Relaxed structures: amorphous SiO2/HfO2 with an oxide layer of 50% Sc and 50% Yb

Each slab has the added oxide between SiO2 below and HfO2 above. Learned potentials melted, quenched and relaxed it. DFT then relaxed only its middle, for up to 12 steps.

A slab (Hf24O108Sc4Si24Yb4), relaxed in r2SCAN:
164
Lattice="10.5 0 0 0 10.5 0 0 0 29" pbc="T T F"
O 7.549 8.555 5.208
O 10.416 8.448 5.345
O 9.002 6.321 5.389
O 5.518 10.246 5.552
O 6.22 2.295 5.74
Si 8.935 7.883 5.749
O 3.552 1.296 5.85
O 8.865 1.651 5.933
O 2.024 6.709 6.002
O 2.268 9.375 5.961
O 0.997 1.225 6.078
O 0.493 4.634 6.148
Si 5.123 1.172 6.23
O 8.237 4.099 6.199
Si 1.264 8.144 6.249
Si 6.49 9.203 6.287
Si 9.44 5.14 6.418
Si 2.34 0.419 6.484
Si 7.66 2.62 6.452
Si 10.136 1.412 6.903
Si 1.809 5.321 6.868
O 5.609 8.139 7.143
O 3.163 4.462 7.17
O 7.305 10.165 7.335
O 8.773 8.165 7.358
O 9.89 0.076 7.781
O 0.75 8.021 7.798
O 5.156 1.197 7.868
O 10.246 2.674 7.931
O 9.471 5.821 7.895
O 2.434 0.303 8.094
O 7.465 2.416 8.056
Si 8.641 9.618 8.06
O 1.423 5.681 8.421
O 5.323 3.706 8.568
Si 4.047 4.688 8.562
O 4.529 6.225 8.574
Si 0.167 6.698 8.594
Si 5.025 7.752 8.618
Si 6.013 2.256 8.765
O 3.753 8.69 9.035
Si 2.916 10.019 9.44
Si 0.098 2.68 9.522
O 8.324 9.51 9.643
O 6.231 7.866 9.697
O 3.19 4.342 9.887
O 10.183 7.112 10.047
O 1.596 2.216 10.09
O 0.361 4.189 10.141
O 9.438 1.752 10.195
O 6.109 1.771 10.288
O 1.623 9.572 10.332
O 3.912 0.367 10.401
Si 7.21 8.788 10.594
Si 1.912 3.763 10.695
Si 5.289 0.673 11.17
O 6.244 9.86 11.352
Si 9.637 7.234 11.55
O 8.131 7.869 11.588
Si 9.524 1.466 11.789
Si 1.116 9.59 11.872
O 0.109 0.33 12.133
O 2.137 4.069 12.245
O 10.036 2.916 12.325
O 9.609 5.771 12.263
O 0.225 8.216 12.294
O 8.177 1.105 12.586
O 4.93 1.372 12.589
O 2.296 9.591 12.944
Si 9.616 4.322 12.977
O 8.137 4.017 13.588
Si 4.766 2.136 14.021
O 5.734 3.459 13.969
Sc 7.458 2.061 14.083
O 0.103 4.371 14.261
Yb 2.293 4.399 14.329
O 6.115 6.801 14.526
Yb 2.03 8.381 14.581
O 3.34 2.412 14.667
O 2.895 6.411 14.686
Hf 6.756 5.062 14.851
O 5.706 1.175 15.03
O 8.637 1.987 15.733
O 3.661 9.011 15.816
Yb 4.541 6.949 15.953
Hf 9.943 3.686 16.102
O 0.787 9.275 16.073
O 8.307 4.939 16.189
Sc 4.196 0.426 16.316
Sc 10.032 0.356 16.313
O 1.257 4.689 16.313
O 0.696 1.985 16.446
O 5.601 5.067 16.453
O 4.758 2.279 17.623
O 8.293 10.335 17.618
O 2.783 0.314 17.799
Yb 6.867 1.661 17.84
O 5.543 10.283 17.782
Sc 7.025 5.539 17.921
O 0.465 7.205 17.938
O 8.211 7.297 17.868
O 5.651 7.368 17.863
O 3.092 6.568 18.008
O 10.272 3.755 18.115
Hf 1.453 5.393 18.123
Hf 1.521 8.957 18.088
O 0.341 0.143 18.156
Hf 7.038 8.834 18.336
Hf 1.575 1.977 18.412
O 7.304 3.611 18.4
O 2.581 3.796 18.626
Hf 4.438 3.279 19.317
Hf 4.25 0.11 19.447
Hf 4.398 7.17 19.428
O 3.139 8.838 19.36
Hf 9.543 7.11 19.455
Hf 9.429 0.072 19.57
O 8.283 1.663 19.552
Hf 8.978 3.595 19.614
O 5.233 5.268 19.699
O 8.314 5.498 19.694
O 3.089 1.726 19.827
O 5.664 1.69 19.93
O 0.461 5.497 19.937
O 0.415 8.848 19.884
O 5.651 8.841 19.949
O 8.339 8.869 19.861
O 0.318 1.855 19.959
O 4.467 0.072 21.575
O 9.718 0.071 21.567
O 4.462 3.576 21.577
O 9.714 3.579 21.567
O 4.463 7.072 21.576
O 9.715 7.071 21.567
O 1.744 0.068 21.766
O 6.992 0.07 21.768
O 1.742 3.567 21.769
O 6.989 3.571 21.772
O 1.742 7.067 21.771
O 6.991 7.07 21.773
Hf 0.632 1.816 22.051
Hf 5.879 1.82 22.061
Hf 0.628 5.318 22.054
Hf 5.877 5.321 22.062
Hf 0.632 8.816 22.052
Hf 5.88 8.821 22.06
Hf 3.214 0.066 23.158
Hf 8.468 0.069 23.152
Hf 3.213 3.566 23.161
Hf 8.467 3.571 23.154
Hf 3.214 7.066 23.161
Hf 8.468 7.069 23.156
O 4.51 1.82 23.532
O 9.762 1.822 23.521
O 4.508 5.321 23.535
O 9.76 5.323 23.528
O 4.51 8.819 23.532
O 9.762 8.819 23.523
O 2.067 1.815 23.582
O 7.322 1.819 23.582
O 2.067 5.315 23.584
O 7.32 5.32 23.585
O 2.067 8.818 23.582
O 7.322 8.821 23.583

A slab (Hf24O108Sc4Si24Yb4), relaxed in r2SCAN:
164
Lattice="10.5 0 0 0 10.5 0 0 0 29" pbc="T T F"
O 5.884 4.93 5.283
O 6.747 2.186 5.369
O 7.482 9.965 5.435
O 4.007 6.961 5.567
O 6.456 7.503 5.581
O 4.28 2.982 5.732
O 2.08 8.963 5.775
O 2.395 1.121 5.851
Si 5.82 3.424 5.939
O 1.711 3.65 5.935
O 1.597 6.34 5.904
Si 5.43 6.338 6.01
Si 7.099 0.85 6.235
Si 7.484 8.54 6.247
Si 2.645 7.499 6.257
O 8.898 7.745 6.293
Si 2.865 2.581 6.372
O 9.919 5.189 6.354
Si 1.023 4.974 6.546
Si 1.762 10.338 6.606
O 0.201 0.15 6.935
O 5.765 0.5 7.135
Si 9.241 6.435 7.184
O 8.332 1.097 7.255
O 6.34 3.605 7.479
O 5.428 6.012 7.625
O 7.07 8.876 7.795
O 7.943 5.783 7.875
O 2.886 7.628 7.861
O 3.097 2.569 7.971
O 2.472 10.2 8.049
Si 9.657 0.679 8.065
O 1.308 4.886 8.148
Si 6.574 5.019 8.262
O 10.321 6.966 8.305
Si 6.027 9.979 8.385
Si 3.154 8.936 8.783
O 10.076 2.051 8.86
Si 2.483 3.897 8.892
O 4.735 9.194 8.913
O 9.239 10.152 9.306
O 3.611 4.917 9.487
O 6.708 0.241 9.609
O 6.645 4.497 9.782
O 9.903 4.563 9.807
Si 10.339 6.158 9.76
Si 0.02 3.074 10.046
O 1.653 3.183 10.07
O 2.549 8.721 10.269
O 1.332 6.329 10.371
O 5.572 6.707 10.426
Si 8 10.159 10.43
Si 4.308 5.751 10.731
O 9.365 6.952 10.698
O 5.699 2.281 11.139
Si 6.117 3.801 11.145
O 7.414 8.79 11.089
Si 2.011 7.493 11.227
O 10.121 2.538 11.494
O 8.306 0.704 11.631
O 4.779 4.564 11.723
O 3.426 6.787 11.666
Yb 5.328 8.482 11.705
Yb 7.704 6.631 11.753
O 7.312 4.347 12.172
O 4.673 10.318 12.211
Si 9.34 1.582 12.536
O 1.222 8.001 12.505
Hf 4.627 1.605 12.733
O 10.275 0.568 13.341
O 6.229 7.436 13.274
O 2.74 1.636 13.441
O 8.567 2.595 13.564
O 8.777 6.561 13.584
Si 7.341 3.633 13.691
Sc 0.895 9.538 13.692
O 5.908 2.848 13.772
Sc 10.387 6.392 14.65
O 4.688 0.889 14.822
O 0.951 4.675 14.761
Si 3.037 0.895 14.859
O 7.101 4.721 14.873
Sc 7.22 6.931 14.917
O 2.533 9.812 14.853
O 0.179 8.415 15.167
O 7.691 9.049 15.583
Sc 5.575 3.243 15.847
O 3.463 3.563 15.792
Si 2.139 4.523 15.822
O 7.254 2.05 15.944
Yb 6.278 0.095 16.133
O 2.703 6.034 16.108
O 9.048 6.629 16.229
O 2.361 1.301 16.261
Hf 9.302 8.72 16.632
Yb 2.103 9.523 17.033
O 6.501 6.97 17.095
O 4.995 1.863 17.336
O 1.499 4.073 17.388
O 0.031 10.178 17.428
O 9.171 4.086 17.515
O 6.621 4.098 17.613
O 1.12 7.576 17.694
O 5.058 9.634 17.713
Hf 7.937 2.422 17.79
Hf 3.047 2.424 17.93
Hf 8.019 5.766 17.88
O 7.337 0.498 17.972
Hf 2.639 6.131 18.078
O 3.821 4.499 18.403
O 8.787 7.949 18.434
O 2.429 0.496 18.515
O 3.83 7.489 18.694
Hf 5.729 7.84 18.773
O 9.637 2.098 18.921
Hf 0.081 3.988 19.024
Hf 5.61 0.617 19.117
Hf 0.552 0.634 19.216
Hf 5.45 3.947 19.318
Hf 10.496 7.449 19.348
O 9.399 5.661 19.39
O 4.274 2.241 19.59
O 6.831 2.395 19.63
O 1.502 2.526 19.611
O 6.54 5.874 19.559
O 1.381 5.77 19.655
O 0.976 9.237 19.786
O 6.488 9.364 19.805
O 0.212 0.591 21.345
O 5.464 0.589 21.347
O 5.46 4.078 21.349
O 0.211 7.577 21.345
O 5.462 7.579 21.343
O 0.209 4.079 21.355
O 2.737 0.582 21.536
O 7.987 0.585 21.543
O 2.733 4.078 21.549
O 2.733 7.575 21.533
O 7.984 7.583 21.54
O 7.985 4.082 21.552
Hf 1.617 2.329 21.835
Hf 6.869 2.333 21.837
Hf 1.617 5.826 21.834
Hf 6.869 5.831 21.832
Hf 1.621 9.329 21.822
Hf 6.872 9.333 21.83
Hf 4.203 0.578 22.926
Hf 9.456 0.583 22.93
Hf 4.205 4.076 22.932
Hf 9.453 4.081 22.938
Hf 4.202 7.576 22.922
Hf 9.453 7.582 22.927
O 0.245 2.328 23.309
O 5.493 2.33 23.306
O 0.243 5.833 23.306
O 5.493 5.83 23.298
O 0.245 9.333 23.289
O 3.054 9.326 23.347
O 5.493 9.33 23.294
O 3.054 2.324 23.361
O 8.305 2.331 23.366
O 3.055 5.831 23.358
O 8.303 5.837 23.36
O 8.306 9.332 23.358

A slab (Hf24O108Sc4Si24Yb4), relaxed in r2SCAN:
164
Lattice="10.5 0 0 0 10.5 0 0 0 29" pbc="T T F"
O 0.84 8.941 5.258
O 9.098 7.178 5.5
O 3.725 9.862 5.521
O 5.346 7.885 5.577
O 6.382 10.398 5.712
O 1.665 0.791 5.825
O 8.989 4.465 5.762
O 8.192 1.866 5.917
O 2.261 3.598 5.989
O 4.191 5.452 5.953
O 6.791 5.821 5.978
Si 9.937 8.491 6.037
Si 2.143 9.735 5.962
Si 5.168 9.394 6.145
O 8.937 9.77 6.126
Si 8.383 5.905 6.247
Si 7.77 0.373 6.425
Si 5.375 6.476 6.375
Si 1.586 2.216 6.587
Si 9.028 3.075 6.614
O 0.037 2.566 6.793
Si 2.922 4.879 6.781
O 1.899 6.135 7.02
O 2.336 8.826 7.323
O 10.449 7.977 7.491
Si 1.474 7.513 7.8
O 5.347 9.317 7.773
O 8.534 5.994 7.872
O 7.542 0.557 8.021
O 2.355 1.893 7.973
O 5.153 6.781 7.972
O 8.458 3.424 8.112
O 3.437 4.273 8.212
Si 5.214 8.133 8.888
Si 2.932 2.97 9.027
Si 8.52 4.809 8.982
O 1.559 7.289 9.389
Si 7.947 1.023 9.58
O 9.452 1.736 9.812
O 4.198 2.5 9.875
O 1.54 3.114 9.891
O 9.867 4.42 9.87
O 3.949 8.136 9.876
O 6.463 8.258 9.854
O 7.468 5.252 10.059
O 6.757 1.947 10.188
Si 10.45 2.967 10.278
Si 2.58 7.691 10.568
O 8.04 10.191 10.561
Si 5.439 2.587 10.95
Si 6.983 9.06 11.16
O 2.043 8.926 11.435
O 5.733 4.072 11.547
O 2.659 6.397 11.534
O 2.309 1.094 11.736
O 0.212 2.747 11.909
Sc 7.542 5.743 11.911
O 7.824 7.881 11.927
O 2.77 3.818 12.189
O 5.966 9.665 12.216
O 4.963 1.796 12.301
Si 1.804 2.511 12.362
Si 2.01 10.159 12.486
O 9.478 5.968 12.557
Si 2.653 5.358 12.743
O 0.408 10.199 12.835
Yb 9.476 8.628 13.009
Yb 5.201 3.627 13.606
O 7.126 4.822 13.729
Yb 5.112 0.154 13.829
O 1.354 5.385 13.763
O 3.852 5.585 13.794
O 2.966 9.967 13.781
O 1.616 2.26 13.946
Si 10.323 6.007 13.948
Yb 10.201 1.281 14.137
O 0.027 7.541 14.384
O 8.719 10.006 14.438
O 6.062 1.973 14.542
O 8.754 2.784 14.515
Si 8.164 4.287 14.85
O 9.477 5.201 15.091
O 3.821 3.468 15.309
O 4.698 8.286 15.332
Hf 3.002 5.303 15.73
O 7.455 7.899 15.722
O 0.672 0.739 15.829
Sc 7.428 1.858 15.84
Si 7.964 9.419 15.803
Sc 2.441 2.126 15.877
Sc 3.013 9.051 15.939
O 6.642 10.426 15.854
O 7.239 3.964 16.155
O 3.871 0.522 16.283
O 2.085 7.043 16.405
O 1.561 4.165 16.478
O 4.647 5.702 16.825
Hf 5.747 7.504 16.825
O 8.944 9.795 17.065
O 9.382 2.218 17.487
O 1.395 9.319 17.614
O 6.505 2.032 17.665
Hf 5.842 4.169 17.734
Hf 5.375 0.229 17.764
Hf 0.127 0.475 17.791
O 1.549 1.999 17.774
O 6.963 5.951 17.787
O 4.073 8.735 17.809
O 10.151 5.667 17.898
Hf 0.712 7.347 17.901
O 6.503 9.062 17.931
Hf 0.249 3.756 18.049
O 4.124 3.306 18.281
O 9.438 7.798 18.886
O 3.999 0.524 19.16
Hf 8.062 2.174 19.204
Hf 8.367 5.931 19.2
Hf 8.036 9.237 19.238
Hf 2.75 9.346 19.248
O 9.272 0.467 19.344
Hf 2.85 2.265 19.285
O 9.154 3.929 19.359
O 6.742 0.465 19.634
O 1.465 3.771 19.632
O 6.672 3.925 19.551
O 1.713 7.56 19.556
O 1.49 0.411 19.667
O 7.088 7.47 19.813
O 2.76 2.214 21.32
O 8.009 2.225 21.311
O 2.762 5.72 21.318
O 8.012 5.711 21.311
O 2.758 9.216 21.319
O 8.007 9.213 21.311
O 0.235 2.218 21.506
O 5.482 2.218 21.506
O 0.238 5.719 21.511
O 5.485 5.717 21.504
O 0.232 9.218 21.505
O 5.481 9.218 21.507
Hf 1.352 0.468 21.802
Hf 6.598 0.468 21.794
Hf 1.355 3.968 21.802
Hf 6.606 3.968 21.797
Hf 1.354 7.469 21.804
Hf 6.601 7.468 21.794
Hf 4.02 2.216 22.902
Hf 9.267 2.217 22.895
Hf 4.022 5.716 22.9
Hf 9.267 5.715 22.897
Hf 4.017 9.216 22.902
Hf 9.265 9.216 22.895
O 2.726 0.466 23.273
O 5.168 0.467 23.326
O 7.975 0.469 23.259
O 10.415 0.467 23.323
O 2.731 3.969 23.272
O 5.173 3.967 23.324
O 7.978 3.969 23.272
O 10.42 3.966 23.326
O 2.728 7.469 23.275
O 5.171 7.466 23.323
O 7.976 7.465 23.263
O 10.417 7.469 23.327

A slab (Hf24O108Sc4Si24Yb4), relaxed in r2SCAN:
164
Lattice="10.5 0 0 0 10.5 0 0 0 29" pbc="T T F"
O 9.739 0.756 5.221
O 1.187 9.284 5.351
O 9.006 8.667 5.549
O 8.738 3.546 5.648
O 8.251 6.157 5.632
Si 10.173 9.781 5.807
O 2.245 6.961 6.008
O 3.973 8.956 5.95
O 6.047 0.08 6.066
Si 9.345 2.083 6.132
O 5.645 2.652 6.157
O 3.972 4.904 6.157
O 6.487 8.022 6.219
Si 2.411 8.58 6.222
Si 8.047 7.609 6.346
Si 8.325 4.835 6.569
Si 5.438 9.182 6.625
O 3.032 2.526 6.675
O 0.265 2.458 6.798
Si 4.377 3.445 6.789
Si 6.451 1.424 6.87
Si 2.793 5.747 6.936
O 8.058 1.578 6.992
Si 1.647 2.975 7.43
O 1.712 4.614 7.408
O 6.914 4.845 7.416
O 10.213 9.863 7.428
O 9.506 5.06 7.682
O 2.159 9.079 7.758
O 8.411 7.379 7.955
O 3.34 6.514 8.248
O 4.755 3.789 8.349
O 5.422 9.258 8.268
O 5.941 1.275 8.402
O 0.404 7.352 8.351
Si 0.667 8.96 8.372
Si 9.608 6.411 8.58
Si 6.05 4.673 8.797
O 1.731 2.239 8.859
Si 5.139 0.117 9.248
O 3.551 0.426 9.29
O 5.659 6.149 9.334
Si 4.37 7.089 9.327
O 0.974 10.038 9.614
Si 2.04 0.849 9.766
O 6.924 3.858 9.868
O 9.274 6.221 10.133
O 4.185 7.96 10.578
O 5.797 10.289 10.636
O 2.016 1.301 11.303
Si 7.044 3.989 11.465
Si 8.48 6.665 11.524
O 7.708 8.05 11.515
O 7.351 5.519 11.786
Sc 5.841 8.722 11.821
O 8.206 3.06 12.102
O 5.641 3.544 12.104
O 1.802 6.287 12.08
O 0.232 4.013 12.44
O 9.652 6.452 12.645
Si 0.53 5.651 12.819
Yb 1.808 2.39 13.004
Si 9.432 3.206 13.139
O 3.248 4.066 13.131
O 4.963 6.921 13.248
O 5.868 10.022 13.32
Si 4.737 3.524 13.43
O 10.029 1.729 13.466
Sc 3.02 6.213 13.645
O 4.529 1.965 13.882
O 1.103 5.514 14.339
Si 5.266 0.538 14.384
O 7.404 6.353 14.426
O 5.389 4.568 14.543
Si 5.845 6.27 14.457
Sc 8.472 0.563 14.564
O 9.16 3.873 14.576
O 1.721 2.059 15.108
O 6.563 1.06 15.238
O 4.077 10.325 15.247
O 2.655 7.482 15.325
O 8.549 9.305 15.302
O 10.106 7.183 15.791
Yb 8.617 5.575 15.918
O 5.224 6.76 15.892
Hf 0.077 2.726 16.038
O 9.077 1.463 16.165
Hf 1.382 6.133 16.328
O 2.976 4.962 16.384
Hf 4.059 8.472 16.43
Si 9.328 8.465 16.429
Yb 3.019 1.214 16.751
O 0.002 4.621 16.751
Sc 4.872 4.585 16.804
O 10.346 9.415 17.229
O 4.798 2.462 17.323
O 7.23 4.67 17.27
Yb 6.8 0.922 17.441
O 8.281 7.65 17.441
O 2.61 9.629 17.381
O 5.297 9.871 17.444
O 1.178 2.197 17.62
O 1.196 7.215 18.153
O 4.293 7.685 18.29
O 8.02 2.34 18.562
O 4.64 4.682 18.747
Hf 1.108 9.299 18.704
O 8.054 10.065 18.897
O 3.146 1.058 19.072
Hf 7.826 4.453 19.127
Hf 4.552 9.801 19.304
Hf 4.614 2.65 19.441
Hf 7.99 7.839 19.409
O 5.743 0.945 19.462
O 9.379 5.755 19.473
O 6.751 6.197 19.544
O 0.145 0.46 19.595
Hf 1.264 2.163 19.603
Hf 4.558 6.404 19.744
Hf 8.702 1.12 19.877
Hf 0.742 6.429 19.915
O 10.056 8.293 20.024
O 9.961 3.082 20.102
O 2.66 5.99 20.085
O 6.163 8.673 20.12
O 2.766 8.98 20.108
O 2.799 3.322 20.174
O 6.365 3.51 20.203
O 1.084 2.093 21.736
O 4.609 2.093 21.739
O 8.097 2.091 21.742
O 1.099 7.343 21.734
O 4.618 7.345 21.732
O 8.108 7.342 21.737
O 1.101 4.619 21.934
O 4.606 4.62 21.935
O 8.102 4.621 21.94
O 1.099 9.871 21.927
O 4.604 9.872 21.925
O 8.102 9.872 21.934
Hf 2.851 3.512 22.219
Hf 6.354 3.507 22.228
Hf 9.848 3.506 22.225
Hf 2.853 8.762 22.212
Hf 6.355 8.758 22.215
Hf 9.85 8.757 22.218
Hf 1.095 0.844 23.319
Hf 4.601 0.843 23.32
Hf 8.098 0.844 23.327
Hf 1.104 6.096 23.32
Hf 4.609 6.098 23.319
Hf 8.107 6.098 23.326
O 2.843 2.143 23.686
O 6.348 2.14 23.704
O 9.842 2.141 23.703
O 2.855 4.956 23.743
O 9.857 4.95 23.749
O 2.859 7.396 23.683
O 6.359 7.394 23.695
O 9.855 7.393 23.697
O 2.849 10.203 23.737
O 6.346 10.197 23.743
O 9.851 10.198 23.745
O 6.354 4.952 23.751

A slab (Hf24O108Sc4Si24Yb4), relaxed in r2SCAN:
164
Lattice="10.5 0 0 0 10.5 0 0 0 29" pbc="T T F"
O 8.508 2.124 5.488
O 2.84 7.321 5.538
O 8 7.351 5.499
O 0.157 7.94 5.456
O 0.565 1.267 5.643
O 5.884 2.443 5.728
O 5.411 6.386 5.703
O 2.162 9.77 5.652
O 3.276 1.653 5.859
O 7.429 4.682 5.856
O 9.048 9.944 5.854
Si 1.643 8.293 6.035
Si 9.534 1 6.121
Si 9.2 8.319 6.105
Si 7.337 3.072 6.162
Si 6.974 6.236 6.175
Si 1.981 0.748 6.268
Si 3.934 6.487 6.397
O 3.195 5.057 6.622
Si 4.66 1.943 6.677
O 4.979 0.571 7.493
O 1.437 8.235 7.632
O 9.583 1.3 7.724
O 9.196 7.953 7.708
O 7.467 2.858 7.77
O 4.41 3.12 7.767
O 7.012 6.582 7.776
O 4.149 7.168 7.839
O 1.915 0.639 7.913
Si 3.121 4.091 7.91
O 1.792 3.168 8.042
O 7.395 0.229 8.34
Si 8.22 1.629 8.528
Si 5.835 0.018 8.746
Si 8.152 7.243 8.736
Si 1.863 1.843 9.005
O 5.469 8.998 9.014
Si 4.293 7.94 9.227
Si 1.426 8.314 9.198
O 3.387 4.791 9.391
O 8.711 5.976 9.623
O 2.928 8.704 9.632
O 1.033 6.839 9.766
O 3.126 1.57 9.943
O 7.826 8.336 9.856
O 0.391 9.337 9.925
O 5.594 0.945 10.046
O 0.677 1.929 10.117
O 8.361 2.017 10.071
O 4.631 6.88 10.378
Si 3.871 5.492 10.814
Si 4.265 1.105 10.982
Si 8.728 5.624 11.204
Si 1.076 6.505 11.357
Si 7.802 8.423 11.463
Si 0.204 9.319 11.54
Si 8.329 2.569 11.577
O 8.054 4.193 11.55
Si 0.689 1.741 11.733
O 10.269 5.603 11.726
O 2.478 5.8 11.659
O 4.044 10.139 11.677
O 4.904 4.845 11.846
O 6.512 9.254 11.857
O 9.104 9.325 11.917
O 7.885 6.839 11.986
O 0.849 0.16 12.15
O 0.872 7.954 12.129
O 4.378 2.123 12.164
O 9.732 2.192 12.263
O 7.269 1.935 12.6
O 1.726 2.598 12.589
Si 5.1 9.477 12.708
Yb 5.675 3.376 13.073
O 4.619 8.093 13.295
O 5.617 10.482 13.893
Yb 7.891 0.177 14.049
Yb 6.123 6.918 14.096
O 7.652 8.54 14.175
O 6.777 4.781 14.362
Hf 2.141 2.646 14.477
O 4.254 2.938 14.854
O 2.671 0.658 15
O 2.143 4.612 15.034
O 9.85 9.957 14.988
O 0.393 2.194 15.304
Sc 9.151 7.98 15.391
O 9.55 5.737 15.536
Yb 4.813 0.964 15.559
O 0.774 7.828 15.558
O 7.146 1.352 15.683
O 4.588 6.484 15.651
Hf 1.245 9.841 15.671
Sc 3.963 4.689 15.997
Hf 7.796 4.907 16.021
O 7.249 6.814 15.967
Sc 0.956 5.922 16.124
O 6.069 3.927 17.046
O 2.585 8.966 17.038
Hf 0.191 2.164 17.222
O 8.906 3.465 17.191
O 1.991 3.103 17.316
O 8.664 8.63 17.299
O 0.994 0.324 17.427
Sc 3.914 7.503 17.36
O 5.506 8.944 17.366
O 2.779 5.725 17.479
O 5.32 1.275 17.577
Hf 7.248 1.906 17.615
Hf 6.947 7.571 17.803
O 9.125 1.032 17.892
O 0.295 5.482 18.198
O 7.776 5.712 18.259
O 5.325 6.433 18.456
Hf 2.026 4.364 18.796
Hf 9.207 4.541 18.941
Hf 5.706 4.581 18.92
Hf 2.107 9.766 18.881
Hf 8.921 9.805 18.902
Hf 5.207 10.257 18.953
O 7.127 0.465 19.078
O 3.445 0.638 19.172
O 0.275 3.179 19.348
O 3.91 3.774 19.318
O 7.332 3.335 19.386
O 3.733 8.553 19.373
O 0.246 8.957 19.41
O 7.379 8.486 19.498
O 2.043 4.553 21.041
O 5.54 4.559 21.039
O 9.041 4.554 21.036
O 2.044 9.801 21.04
O 5.541 9.809 21.037
O 9.038 9.804 21.038
O 2.041 2.024 21.233
O 5.54 2.031 21.231
O 9.042 2.027 21.233
O 2.041 7.274 21.234
O 5.541 7.282 21.238
O 9.041 7.276 21.228
Hf 0.292 3.141 21.523
Hf 3.79 3.144 21.522
Hf 7.291 3.145 21.52
Hf 0.291 8.39 21.52
Hf 3.789 8.393 21.524
Hf 7.292 8.395 21.52
Hf 2.04 0.554 22.625
Hf 5.54 0.558 22.621
Hf 9.039 0.556 22.622
Hf 2.04 5.804 22.626
Hf 5.54 5.808 22.625
Hf 9.04 5.807 22.62
O 3.79 1.704 23.049
O 7.289 1.705 23.046
O 0.291 4.511 22.994
O 3.792 4.512 22.997
O 7.291 4.513 22.994
O 0.288 6.953 23.049
O 7.294 6.955 23.047
O 0.289 9.76 22.991
O 3.792 9.762 22.998
O 7.291 9.763 22.995
O 0.29 1.702 23.052
O 3.788 6.954 23.052

A slab (Hf24O108Sc4Si24Yb4), relaxed in r2SCAN:
164
Lattice="10.5 0 0 0 10.5 0 0 0 29" pbc="T T F"
O 2.934 7.616 5.122
O 2.021 5.082 5.276
O 2.283 10.496 5.49
O 10.009 3.853 5.641
O 4.697 5.555 5.68
Si 3.159 6.142 5.806
O 1.854 2.555 5.896
O 7.084 4.106 5.896
Si 2.674 8.983 6.004
Si 1.091 3.98 6.074
O 6.705 0.15 6.255
Si 2.622 1.268 6.474
O 4.266 1.364 6.462
Si 8.585 3.684 6.487
O 9.384 10.019 6.451
Si 6.032 5.204 6.57
O 4.204 9.258 6.581
O 8.49 2.088 6.831
O 6.965 6.523 6.824
O 1.292 8.655 6.835
Si 5.177 0.056 6.861
Si 8.154 0.487 6.982
O 9.471 7.399 7.054
Si 10.236 8.835 7.247
O 2.877 6.383 7.393
O 1.141 4.42 7.64
O 8.774 4.814 7.668
Si 8.352 6.4 7.686
O 2.164 1.002 8.034
O 5.543 4.683 8.044
O 5.476 10.496 8.424
Si 2.068 5.465 8.456
O 8.065 0.122 8.56
O 10.206 9.215 8.827
O 3.171 4.537 9.219
O 7.973 6.804 9.184
Si 4.771 4.501 9.425
Si 2.547 0.513 9.546
O 1.244 6.365 9.523
O 3.462 9.692 9.462
Si 9.034 9.992 9.709
Si 5.064 9.758 9.794
O 5.46 3.087 9.976
O 3.28 1.768 10.286
O 5.664 8.392 10.276
O 9.35 0.803 10.633
O 5.175 5.489 10.606
O 1.444 10.457 10.622
Si 8.19 7.217 10.723
O 8.483 8.837 10.737
O 5.415 0.434 10.902
Si 4.775 1.914 10.909
Si 0.669 6.502 11.041
O 9.534 6.315 11.144
O 8.699 3.406 11.556
O 0.702 8.048 11.597
Si 1.784 9.268 11.713
Si 9.132 1.87 11.832
O 7.183 6.616 11.823
Yb 6.58 4.351 11.911
Yb 4.968 7.278 11.936
O 3.206 8.639 11.901
O 1.176 5.423 12.085
O 5.146 2.542 12.362
O 0.106 2.001 12.619
O 7.972 1.273 12.826
O 2.819 1.097 13.023
Yb 9.861 4.859 13.079
O 0.955 9.98 13.069
O 5.223 5.347 13.173
Si 1.263 1.092 13.335
O 7.93 4.17 14.017
O 4.586 7.785 14.007
Sc 10.192 8.571 14.022
Sc 4.441 1.575 14.056
Si 7.671 0.496 14.214
O 3.065 3.384 14.209
O 8.587 9.7 14.281
O 9.802 6.681 14.357
O 6.08 0.262 14.533
Hf 4.426 4.644 14.726
O 1.806 7.644 14.714
O 1.032 1.434 14.948
O 5.732 3.108 14.938
O 0.517 4.509 14.892
Si 3.415 7.697 15.043
Si 7.346 3.264 15.198
O 8.038 1.719 15.374
Hf 1.778 3.238 15.775
O 3.514 6.163 15.796
Hf 0.631 6.338 15.888
O 3.963 1.09 16.131
O 10.398 8.847 16.075
O 3.685 8.875 16.175
Sc 5.498 10.266 16.548
Sc 0.896 0.172 16.603
O 3.652 3.822 16.612
O 7.466 3.708 16.751
O 7.46 10.002 17.032
O 1.303 4.689 17.235
O 9.738 6.601 17.334
Hf 8.854 8.6 17.443
O 1.814 2.188 17.529
O 9.734 0.352 17.65
O 1.797 7.094 17.627
Hf 8.046 1.614 17.709
O 5.995 1.504 17.806
Hf 4.026 2.151 17.897
Hf 3.263 5.384 17.92
O 7.371 7.217 18.039
O 9.491 3.14 18.082
Hf 3.102 8.671 18.119
Yb 8.286 5.105 18.151
O 4.403 6.972 18.271
O 1.672 10.054 18.263
O 4.852 9.536 18.657
O 4.435 3.926 18.861
Hf 0.621 3.56 19.09
O 9.96 8.586 19.139
Hf 0.592 6.879 19.343
Hf 5.961 7.711 19.394
Hf 10.41 0.102 19.631
O 2.006 5.183 19.568
O 8.573 1.291 19.662
O 3.822 1.371 19.743
O 9.869 5.257 19.684
O 0.984 1.755 19.912
O 7.143 4.582 19.882
O 2.332 8.109 19.857
O 7.014 9.271 19.945
Hf 5.345 0.057 20.616
Hf 5.342 3.891 20.697
O 4.396 5.71 20.803
O 6.183 2.015 20.982
O 6.858 6.921 21.032
O 4.804 8.44 21.247
O 1.277 10.248 21.245
O 0.912 3.604 21.371
O 1.131 6.864 21.385
O 9.288 10.223 21.369
Hf 2.488 1.612 21.507
Hf 8.127 5.292 21.625
O 9.174 7.082 21.623
Hf 8.094 1.469 21.66
O 3.537 3.43 21.66
Hf 2.431 5.225 21.685
Hf 2.719 8.649 21.694
O 3.715 0.073 21.932
O 8.783 3.388 21.864
Hf 7.79 8.591 22.03
O 6.787 10.385 22.028
O 6.218 4.804 22.405
Hf 5.345 6.668 22.484
O 3.349 6.815 22.745
Hf 0.095 10.322 22.958
Hf 10.419 3.437 23.065
Hf 0.034 6.975 23.084
O 1.307 1.653 23.17
O 1.388 8.7 23.324
O 9.303 1.472 23.352
O 1.3 5.079 23.393
O 9.324 5.263 23.405
O 6.62 7.795 23.435
O 9.361 8.732 23.509
